Relaxed point defects in InKAl2Te4 (I422)

Each is one defect in a periodic cell, named by the atoms that it adds and removes. Nearby atoms may have rearranged, and its site needn't be the most stable one. Unless it was free, the lattice is the bulk crystal's, which may come from another functional.

One In vacancy (Al16In7K8Te32), relaxed in r2SCAN:
63
Lattice="0 0 -13.8335 -8.5744 -8.5744 -6.9167 0 17.1487 13.8335" pbc="T T T"
Te -7.152 -5.749 -15.583
K -4.315 -4.315 -13.833
Te -7.217 -2.853 -12.117
Te -2.969 -1.439 -12.1
Te -5.743 1.46 -12.111
K 0 0 -10.722
In -4.653 -3.921 -10.375
Al -4.309 0.066 -10.394
Al -8.509 4.265 -10.356
Te -7.136 -5.605 -8.65
Te -2.825 1.422 -8.667
Te -5.721 -1.357 -8.634
Te -7.115 2.832 -8.639
Te -1.357 5.721 -8.634
K -4.259 -4.259 -6.917
Al -4.195 0 -6.917
In 0 0 -6.917
Al 0 4.195 -6.917
K -4.259 4.259 -6.917
Te -7.115 -2.832 -5.194
Te -2.825 -1.422 -5.167
Te -5.721 1.357 -5.2
Te -1.422 2.825 -5.167
Te -7.136 5.605 -5.183
Te -2.832 7.115 -5.194
Te -5.605 10.013 -5.183
Al -8.509 -4.265 -3.478
In -4.653 3.921 -3.458
Al -4.265 8.509 -3.478
K 0 8.574 -3.458
In -3.921 12.496 -3.458
Al -4.309 -0.066 -3.439
Al -0.066 4.309 -3.439
K 0 0 -3.111
Te -5.743 -1.46 -1.722
Te -2.969 1.439 -1.734
Te -7.217 2.853 -1.717
Te -1.46 5.743 -1.722
Te -5.749 7.152 -1.75
Te -2.853 9.932 -1.717
Te -1.439 14.18 -1.734
Al -4.37 0 0
K -4.315 4.315 0
Al 0 4.37 0
Al -4.379 8.574 0
In 0 8.574 0
Al 0 12.778 0
Te -1.439 2.969 1.734
Te -7.152 5.749 1.75
Te -2.853 7.217 1.717
Te -5.749 9.996 1.75
Te -1.46 11.406 1.722
Al -0.066 12.84 3.439
In -3.921 4.653 3.458
Al -4.265 8.64 3.478
K 0 8.574 3.458
Te -5.605 7.136 5.183
Te -2.832 10.034 5.194
Te -1.422 14.324 5.167
Al -4.204 8.574 6.917
In 0 8.574 6.917
Al 0 12.954 6.917
Te -1.357 11.427 8.634
